Relaxed crystal structures

ZrSe3 (P21/m), relaxed in r2SCAN+rVV10:
{"group": "P2_1/m", "cell": {"a": 5.438, "b": 3.762, "c": 9.494, "beta": 97.56}, "sites": [["Zr", "2e", 0.2144, 0.25, 0.3435], ["Se", "2e", 0.0445, 0.25, 0.8267], ["Se", "2e", 0.6141, 0.25, 0.8326], ["Se", "2e", 0.737, 0.25, 0.4456]]}

HfZrSe4S2 (Pm), relaxed in r2SCAN+rVV10:
{"group": "Pm", "cell": {"a": 5.27, "b": 3.69, "c": 9.346, "beta": 97.64}, "sites": [["Zr", "1a", 0.2167, 0, 0.3536], ["Se", "1b", 0.9477, 0.5, 0.1768], ["Se", "1b", 0.3898, 0.5, 0.1692], ["S", "1b", 0.2631, 0.5, 0.5512], ["Hf", "1b", 0.7835, 0.5, 0.6466], ["Se", "1a", 0.0524, 0, 0.8214], ["Se", "1a", 0.6084, 0, 0.8287], ["S", "1a", 0.7383, 0, 0.4521]]}

ZrTeS2 (P21/m), relaxed in r2SCAN+rVV10:
{"group": "P2_1/m", "cell": {"a": 5.141, "b": 3.771, "c": 9.831, "beta": 101.84}, "sites": [["Zr", "2e", 0.1925, 0.25, 0.3559], ["S", "2e", 0.0954, 0.25, 0.7888], ["Te", "2e", 0.6503, 0.25, 0.8487], ["S", "2e", 0.728, 0.25, 0.4548]]}

ZrSeS2 (P21/m), relaxed in r2SCAN+rVV10:
{"group": "P2_1/m", "cell": {"a": 5.157, "b": 3.681, "c": 9.225, "beta": 98.09}, "sites": [["Zr", "2e", 0.2108, 0.25, 0.3485], ["S", "2e", 0.0496, 0.25, 0.811], ["Se", "2e", 0.6321, 0.25, 0.8456], ["S", "2e", 0.7345, 0.25, 0.4488]]}

HfZrSe3S3 (Pm), relaxed in r2SCAN+rVV10:
{"group": "Pm", "cell": {"a": 5.21, "b": 3.675, "c": 9.271, "beta": 97.46}, "sites": [["Zr", "1a", 0.212, 0, 0.35], ["S", "1b", 0.9588, 0.5, 0.1896], ["Se", "1b", 0.3743, 0.5, 0.159], ["S", "1b", 0.2609, 0.5, 0.5507], ["Hf", "1b", 0.7804, 0.5, 0.6476], ["Se", "1a", 0.0534, 0, 0.8221], ["Se", "1a", 0.6054, 0, 0.8333], ["S", "1a", 0.7344, 0, 0.4504]]}

ZrSb2S5 (C2/m), relaxed in r2SCAN+rVV10:
{"group": "C2/m", "cell": {"a": 12.965, "b": 3.816, "c": 9.384, "beta": 118.44}, "sites": [["Zr", "2a", 0, 0, 0], ["Sb", "4i", 0.5871, 0, 0.3804], ["S", "4i", 0.413, 0, 0.1016], ["S", "4i", 0.1815, 0, 0.2751], ["S", "2c", 0, 0, 0.5]]}

Bi2ZrS5 (C2/m), relaxed in r2SCAN+rVV10:
{"group": "C2/m", "cell": {"a": 13.616, "b": 3.871, "c": 9.847, "beta": 123.25}, "sites": [["Zr", "2a", 0, 0, 0], ["Bi", "4i", 0.5826, 0, 0.3825], ["S", "4i", 0.4073, 0, 0.073], ["S", "4i", 0.1807, 0, 0.2909], ["S", "2c", 0, 0, 0.5]]}

BiZrSbS5 (Cm), relaxed in r2SCAN+rVV10:
{"group": "Cm", "cell": {"a": 13.386, "b": 3.843, "c": 9.58, "beta": 120.88}, "sites": [["Zr", "2a", 0, 0, 0], ["Sb", "2a", 0.5706, 0, 0.3765], ["Bi", "2a", 0.4002, 0, 0.6104], ["S", "2a", 0.408, 0, 0.0875], ["S", "2a", 0.5857, 0, 0.9114], ["S", "2a", 0.1715, 0, 0.2883], ["S", "2a", 0.8118, 0, 0.7221], ["S", "2a", -0.0244, 0, 0.4698]]}
